Relaxed structures: Pt(111) on ZrO2-ended BaZrO3(001) (cubic perovskite structure)

The metal film is strained to fit the substrate, and the learned potential PET-MAD placed it. DFT then relaxed the substrate's upper half and the film's two nearest planes, with the rest of the film rigid.

The substrate's slab alone (12 Ba, 36 O and 12 Zr atoms), relaxed in r2SCAN+rVV10:
60
Lattice="-8.3866 0 0 -4.1933 -12.5798 0 0 0 26.4264" pbc="T T F"
O -10.482 -10.48 5.5
O -6.288 -10.48 5.5
O -6.288 -6.286 5.5
O -2.095 -6.286 5.5
O -6.288 -2.093 5.5
O -2.095 -2.093 5.5
Ba -8.388 -8.39 5.616
Ba -4.195 -8.39 5.616
Ba -8.388 -4.197 5.616
Ba -4.195 -4.197 5.616
Ba -4.195 -0.003 5.616
Ba -0.001 -0.003 5.616
Zr -10.483 -10.483 7.541
O -8.387 -10.483 7.541
Zr -6.29 -10.483 7.541
O -4.193 -10.483 7.541
O -10.483 -8.387 7.541
O -6.29 -8.387 7.541
O -8.387 -6.29 7.541
Zr -6.29 -6.29 7.541
O -4.193 -6.29 7.541
Zr -2.097 -6.29 7.541
O -6.29 -4.193 7.541
O -2.097 -4.193 7.541
O -8.387 -2.097 7.541
Zr -6.29 -2.097 7.541
O -4.193 -2.097 7.541
Zr -2.097 -2.097 7.541
O -6.29 0 7.541
O -2.097 0 7.541
O -10.484 -10.484 9.696
O -6.291 -10.484 9.696
O -6.291 -6.291 9.696
O -2.098 -6.291 9.696
O -6.291 -2.098 9.696
O -2.098 -2.098 9.696
Ba -8.387 -8.387 9.779
Ba -4.194 -8.387 9.779
Ba -8.387 -4.194 9.779
Ba -4.194 -4.194 9.779
Ba -4.194 -0.001 9.779
Ba 0 -0.001 9.779
Zr -10.484 -10.485 11.671
O -8.388 -10.485 11.703
Zr -6.291 -10.485 11.671
O -4.194 -10.485 11.703
O -10.485 -8.388 11.702
O -6.292 -8.388 11.702
O -8.388 -6.292 11.703
Zr -6.291 -6.292 11.671
O -4.194 -6.292 11.703
Zr -2.098 -6.292 11.671
O -6.292 -4.195 11.702
O -2.098 -4.195 11.702
O -8.388 -2.098 11.703
Zr -6.291 -2.098 11.671
O -4.194 -2.098 11.703
Zr -2.098 -2.098 11.671
O -6.292 -0.002 11.702
O -2.098 -0.001 11.702

The strained film alone (60 Pt atoms), relaxed in r2SCAN+rVV10:
60
Lattice="-8.3866 0 0 -4.1933 -12.5798 0 0 0 26.4264" pbc="T T F"
Pt -11.283 -11.076 14.102
Pt -8.488 -11.076 14.102
Pt -5.692 -11.076 14.102
Pt -9.886 -8.56 14.102
Pt -7.09 -8.56 14.102
Pt -4.294 -8.56 14.102
Pt -8.488 -6.044 14.102
Pt -5.692 -6.044 14.102
Pt -2.897 -6.044 14.102
Pt -7.09 -3.528 14.102
Pt -4.294 -3.528 14.102
Pt -1.499 -3.528 14.102
Pt -8.488 -1.012 14.102
Pt -5.692 -1.012 14.102
Pt -2.897 -1.012 14.102
Pt -9.878 -11.983 16.302
Pt -7.083 -11.983 16.302
Pt -4.287 -11.983 16.302
Pt -11.276 -9.467 16.302
Pt -8.481 -9.467 16.302
Pt -5.685 -9.467 16.302
Pt -9.878 -6.951 16.302
Pt -7.083 -6.951 16.302
Pt -4.287 -6.951 16.302
Pt -8.481 -4.435 16.302
Pt -5.685 -4.435 16.302
Pt -2.89 -4.435 16.302
Pt -7.083 -1.919 16.302
Pt -4.287 -1.919 16.302
Pt -1.492 -1.919 16.302
Pt -9.877 -10.349 18.453
Pt -7.082 -10.349 18.453
Pt -4.286 -10.349 18.453
Pt -8.479 -7.833 18.453
Pt -5.684 -7.833 18.453
Pt -2.888 -7.833 18.453
Pt -9.877 -5.317 18.453
Pt -7.081 -5.317 18.453
Pt -4.286 -5.317 18.453
Pt -8.479 -2.801 18.453
Pt -5.684 -2.801 18.453
Pt -2.888 -2.801 18.453
Pt -7.082 -0.285 18.453
Pt -4.286 -0.285 18.453
Pt -1.49 -0.285 18.453
Pt -11.275 -11.188 20.72
Pt -8.479 -11.188 20.72
Pt -5.684 -11.188 20.72
Pt -9.877 -8.672 20.72
Pt -7.082 -8.672 20.72
Pt -4.286 -8.672 20.72
Pt -8.479 -6.156 20.72
Pt -5.684 -6.156 20.72
Pt -2.888 -6.156 20.72
Pt -7.082 -3.64 20.72
Pt -4.286 -3.64 20.72
Pt -1.49 -3.64 20.72
Pt -8.479 -1.124 20.72
Pt -5.684 -1.124 20.72
Pt -2.888 -1.124 20.72
